Relaxed structures from a DFT study of H2O adsorbed on aminated monoclinic HfO2(001), with 3.8 bridging NH2 and 3.8 bridging OH per nm²

They can include metastable forms and reference structures, such as a clean host or a free molecule. Learned potentials proposed many of the starting structures, and made any amorphous part.

A slab (H26Hf32N8O65), relaxed in r2SCAN+rVV10 with the first 40 atoms held:
131
Lattice="10.179 0 0 0 10.3684 0 0 0 29" pbc="T T F"
H 4.284 1.05 5.001
H 9.373 1.047 5
H 4.287 6.232 5
H 9.374 6.232 5.001
H 3.098 2.048 5.49
H 8.188 2.046 5.488
H 3.101 7.231 5.486
H 8.187 7.23 5.488
N 3.767 1.36 5.815
N 8.857 1.359 5.814
N 3.769 6.543 5.813
N 8.856 6.543 5.814
O 4.429 3.962 6.258
O 9.518 3.962 6.258
O 4.428 9.146 6.258
O 9.518 9.146 6.258
H 0.518 0.019 6.366
H 5.608 0.019 6.365
H 0.519 5.203 6.365
H 5.607 5.203 6.369
O 1.145 0.739 6.639
O 6.234 0.739 6.64
O 1.146 5.925 6.638
O 6.234 5.923 6.642
Hf 2.993 4.974 7.156
Hf 8.082 4.974 7.157
Hf 2.992 10.159 7.157
Hf 8.082 10.158 7.157
Hf 5.071 2.413 7.383
Hf 10.161 2.412 7.382
Hf 5.071 7.597 7.383
Hf 10.16 7.596 7.383
O 1.775 3.385 7.637
O 6.864 3.384 7.637
O 1.775 8.568 7.637
O 6.864 8.569 7.637
O 3.574 1.24 8.471
O 8.664 1.239 8.471
O 3.574 6.424 8.47
O 8.663 6.423 8.471
O 4.04 3.897 8.771
O 9.127 3.896 8.772
O 4.042 9.083 8.774
O 9.126 9.082 8.777
O 0.779 1.696 9.331
O 5.873 1.689 9.331
O 0.779 6.88 9.33
O 5.871 6.875 9.327
Hf 2.466 2.774 9.654
Hf 7.555 2.776 9.658
Hf 2.464 7.962 9.654
Hf 7.55 7.964 9.66
Hf 4.705 0.22 10.116
Hf 9.787 0.223 10.11
Hf 4.697 5.407 10.105
Hf 9.784 5.407 10.108
O 1.323 4.306 10.354
O 6.407 4.297 10.368
O 1.33 9.499 10.352
O 6.414 9.485 10.382
O 3.129 6.517 11.041
O 8.214 6.522 11.047
O 3.131 1.331 11.053
O 8.215 1.334 11.058
O 3.623 3.835 11.323
O 8.71 3.839 11.326
O 3.63 9.022 11.328
O 8.717 9.031 11.34
O 0.338 0.859 12.016
O 5.432 0.866 12.029
O 0.328 6.04 12.01
O 5.431 6.053 12.008
Hf 7.146 4.947 12.265
Hf 2.054 4.953 12.251
Hf 2.054 10.126 12.262
Hf 7.161 10.139 12.295
Hf 4.277 2.396 12.717
Hf 9.369 2.393 12.722
Hf 4.302 7.589 12.714
Hf 9.374 7.591 12.719
O 0.89 3.469 13.016
O 5.965 3.469 13.037
O 0.933 8.592 12.969
O 5.999 8.648 13.036
O 2.692 1.274 13.624
O 7.793 1.283 13.643
O 2.729 6.455 13.598
O 7.794 6.464 13.608
O 3.181 3.942 13.886
O 8.264 3.941 13.891
O 3.201 9.129 13.898
O 8.298 9.14 13.937
O 10.044 1.841 14.718
O 4.967 6.998 14.748
O 10.068 6.973 14.727
O 4.918 1.829 14.77
Hf 1.698 7.899 14.941
Hf 1.669 2.769 14.951
Hf 6.743 2.754 14.982
Hf 6.773 7.953 14.988
Hf 3.72 0.211 15.239
Hf 3.767 5.386 15.214
Hf 8.836 5.399 15.208
Hf 8.846 0.253 15.324
O 0.542 9.579 15.523
O 0.522 4.442 15.694
O 5.62 4.455 15.713
O 5.579 9.638 15.679
H 1.159 10.281 15.846
H 1.15 5.16 15.979
H 6.249 5.176 15.991
H 6.201 10.366 15.966
O 2.327 6.38 16.13
O 7.41 6.403 16.133
O 2.225 1.207 16.16
O 7.312 1.224 16.156
N 2.989 3.796 16.535
N 8.085 3.81 16.534
N 2.954 8.991 16.554
N 8.033 8.992 16.574
H 8.791 3.131 16.788
H 3.663 3.107 16.851
H 3.625 8.305 16.879
H 8.706 8.306 16.896
H 0.657 1.153 17.239
O 9.899 0.888 17.382
H 2.485 4.111 17.356
H 7.591 4.072 17.379
H 2.398 9.256 17.358
H 7.525 9.301 17.395
H 9.463 1.545 17.931

A slab (H26Hf32N8O65), relaxed in r2SCAN+rVV10 with the first 40 atoms held:
131
Lattice="10.179 0 0 0 10.3684 0 0 0 29" pbc="T T F"
H 4.284 1.05 5.001
H 9.373 1.047 5
H 4.287 6.232 5
H 9.374 6.232 5.001
H 3.098 2.048 5.49
H 8.188 2.046 5.488
H 3.101 7.231 5.486
H 8.187 7.23 5.488
N 3.767 1.36 5.815
N 8.857 1.359 5.814
N 3.769 6.543 5.813
N 8.856 6.543 5.814
O 4.429 3.962 6.258
O 9.518 3.962 6.258
O 4.428 9.146 6.258
O 9.518 9.146 6.258
H 0.518 0.019 6.366
H 5.608 0.019 6.365
H 0.519 5.203 6.365
H 5.607 5.203 6.369
O 1.145 0.739 6.639
O 6.234 0.739 6.64
O 1.146 5.925 6.638
O 6.234 5.923 6.642
Hf 2.993 4.974 7.156
Hf 8.082 4.974 7.157
Hf 2.992 10.159 7.157
Hf 8.082 10.158 7.157
Hf 5.071 2.413 7.383
Hf 10.161 2.412 7.382
Hf 5.071 7.597 7.383
Hf 10.16 7.596 7.383
O 1.775 3.385 7.637
O 6.864 3.384 7.637
O 1.775 8.568 7.637
O 6.864 8.569 7.637
O 3.574 1.24 8.471
O 8.664 1.239 8.471
O 3.574 6.424 8.47
O 8.663 6.423 8.471
O 4.037 3.897 8.772
O 9.13 3.896 8.771
O 4.037 9.082 8.777
O 9.132 9.082 8.774
O 0.784 1.688 9.329
O 5.868 1.696 9.332
O 0.782 6.874 9.326
O 5.868 6.881 9.331
Hf 2.465 2.776 9.657
Hf 7.556 2.773 9.654
Hf 2.461 7.964 9.659
Hf 7.554 7.962 9.655
Hf 4.698 0.223 10.11
Hf 9.795 0.219 10.116
Hf 4.695 5.408 10.107
Hf 9.787 5.405 10.105
O 1.317 4.296 10.368
O 6.413 4.306 10.354
O 1.324 9.483 10.381
O 6.42 9.499 10.352
O 3.124 6.521 11.046
O 8.219 6.516 11.041
O 3.125 1.333 11.057
O 8.22 1.331 11.053
O 3.62 3.839 11.325
O 8.712 3.834 11.323
O 3.627 9.03 11.339
O 8.72 9.022 11.328
O 0.343 0.866 12.028
O 5.428 0.859 12.016
O 5.417 6.039 12.01
O 0.342 6.053 12.008
Hf 2.056 4.947 12.265
Hf 7.144 4.953 12.25
Hf 2.072 10.139 12.294
Hf 7.143 10.125 12.262
Hf 4.279 2.393 12.721
Hf 9.367 2.395 12.717
Hf 4.285 7.591 12.718
Hf 9.392 7.588 12.713
O 0.875 3.469 13.036
O 5.98 3.468 13.015
O 0.909 8.647 13.035
O 6.023 8.591 12.968
O 2.704 1.283 13.643
O 7.781 1.273 13.624
O 2.704 6.464 13.608
O 7.818 6.454 13.597
O 3.175 3.94 13.89
O 8.27 3.941 13.885
O 3.208 9.139 13.936
O 8.291 9.129 13.897
O 4.954 1.84 14.718
O 4.979 6.972 14.726
O 10.058 6.997 14.747
O 10.007 1.828 14.769
Hf 6.788 7.898 14.941
Hf 1.654 2.753 14.981
Hf 6.758 2.768 14.95
Hf 1.684 7.952 14.987
Hf 8.809 0.21 15.239
Hf 3.747 5.398 15.207
Hf 8.857 5.385 15.214
Hf 3.756 0.252 15.323
O 5.632 9.578 15.522
O 5.612 4.441 15.694
O 0.531 4.453 15.713
O 0.489 9.636 15.678
H 6.249 10.281 15.844
H 1.16 5.175 15.991
H 6.24 5.159 15.979
H 1.111 10.365 15.965
O 2.321 6.401 16.133
O 7.417 6.379 16.13
O 2.221 1.222 16.155
O 7.314 1.206 16.159
N 2.998 3.807 16.531
N 8.079 3.794 16.534
N 2.943 8.991 16.573
N 8.044 8.99 16.553
H 3.708 3.13 16.781
H 8.753 3.105 16.848
H 3.616 8.305 16.896
H 8.714 8.303 16.879
H 5.745 1.153 17.241
O 4.808 0.886 17.382
H 2.506 4.066 17.378
H 7.576 4.109 17.355
H 2.434 9.3 17.393
H 7.487 9.255 17.358
H 4.371 1.541 17.934

A slab (H26Hf32N8O65), relaxed in r2SCAN+rVV10 with the first 40 atoms held:
131
Lattice="10.179 0 0 0 10.3684 0 0 0 29" pbc="T T F"
H 4.284 1.05 5.001
H 9.373 1.047 5
H 4.287 6.232 5
H 9.374 6.232 5.001
H 3.098 2.048 5.49
H 8.188 2.046 5.488
H 3.101 7.231 5.486
H 8.187 7.23 5.488
N 3.767 1.36 5.815
N 8.857 1.359 5.814
N 3.769 6.543 5.813
N 8.856 6.543 5.814
O 4.429 3.962 6.258
O 9.518 3.962 6.258
O 4.428 9.146 6.258
O 9.518 9.146 6.258
H 0.518 0.019 6.366
H 5.608 0.019 6.365
H 0.519 5.203 6.365
H 5.607 5.203 6.369
O 1.145 0.739 6.639
O 6.234 0.739 6.64
O 1.146 5.925 6.638
O 6.234 5.923 6.642
Hf 2.993 4.974 7.156
Hf 8.082 4.974 7.157
Hf 2.992 10.159 7.157
Hf 8.082 10.158 7.157
Hf 5.071 2.413 7.383
Hf 10.161 2.412 7.382
Hf 5.071 7.597 7.383
Hf 10.16 7.596 7.383
O 1.775 3.385 7.637
O 6.864 3.384 7.637
O 1.775 8.568 7.637
O 6.864 8.569 7.637
O 3.574 1.24 8.471
O 8.664 1.239 8.471
O 3.574 6.424 8.47
O 8.663 6.423 8.471
O 4.039 3.897 8.772
O 9.127 3.897 8.774
O 4.041 9.082 8.774
O 9.127 9.081 8.775
O 0.781 1.692 9.327
O 5.873 1.689 9.33
O 0.781 6.875 9.328
O 5.871 6.875 9.327
Hf 2.465 2.774 9.654
Hf 7.555 2.776 9.657
Hf 2.464 7.96 9.653
Hf 7.551 7.964 9.66
Hf 4.705 0.219 10.115
Hf 9.787 0.223 10.11
Hf 4.697 5.406 10.106
Hf 9.784 5.409 10.11
O 1.317 4.298 10.365
O 6.408 4.297 10.367
O 1.324 9.491 10.357
O 6.414 9.485 10.379
O 3.131 1.331 11.048
O 3.128 6.516 11.042
O 8.213 6.52 11.048
O 8.214 1.332 11.057
O 3.619 3.838 11.326
O 8.711 3.835 11.329
O 3.627 9.021 11.325
O 8.718 9.029 11.334
O 0.341 0.867 12.012
O 5.431 0.866 12.028
O 0.331 6.049 12.011
O 5.431 6.052 12.006
Hf 2.048 4.947 12.259
Hf 7.147 4.948 12.266
Hf 2.054 10.127 12.261
Hf 7.163 10.142 12.291
Hf 4.278 2.397 12.715
Hf 9.367 2.392 12.726
Hf 4.295 7.583 12.709
Hf 9.373 7.596 12.723
O 0.884 3.466 13.035
O 5.965 3.475 13.035
O 0.916 8.619 12.998
O 5.994 8.643 13.027
O 2.694 1.272 13.613
O 7.798 1.29 13.642
O 2.725 6.453 13.6
O 7.791 6.465 13.613
O 3.178 3.936 13.892
O 8.269 3.943 13.894
O 3.198 9.122 13.894
O 8.287 9.149 13.916
O 10.045 1.81 14.748
O 4.978 6.985 14.739
O 10.075 6.971 14.727
O 4.92 1.838 14.753
Hf 1.675 2.75 14.969
Hf 6.743 2.755 14.977
Hf 1.698 7.909 14.954
Hf 6.767 7.963 14.97
Hf 3.74 0.21 15.225
Hf 3.763 5.384 15.215
Hf 8.839 5.405 15.212
Hf 8.832 0.251 15.342
O 0.529 9.559 15.618
O 0.517 4.433 15.703
O 5.624 4.463 15.72
O 5.596 9.626 15.666
H 1.141 10.278 15.917
H 1.145 5.15 15.984
H 6.243 5.178 16.014
H 6.213 10.329 16.022
O 2.274 1.201 16.146
O 7.278 1.216 16.139
O 2.328 6.382 16.132
O 7.452 6.453 16.154
N 2.988 3.797 16.544
N 8.081 3.814 16.538
N 2.987 8.986 16.547
O 8.006 8.988 16.48
H 8.809 3.162 16.8
H 8.55 8.266 16.809
H 3.657 3.106 16.863
H 3.669 8.303 16.857
H 2.482 4.117 17.361
H 7.588 4.076 17.383
H 2.461 9.262 17.367
N 9.661 0.798 17.527
H 0.433 1.162 17.553
H 9.024 1.434 17.993
H 9.644 10.296 18.048
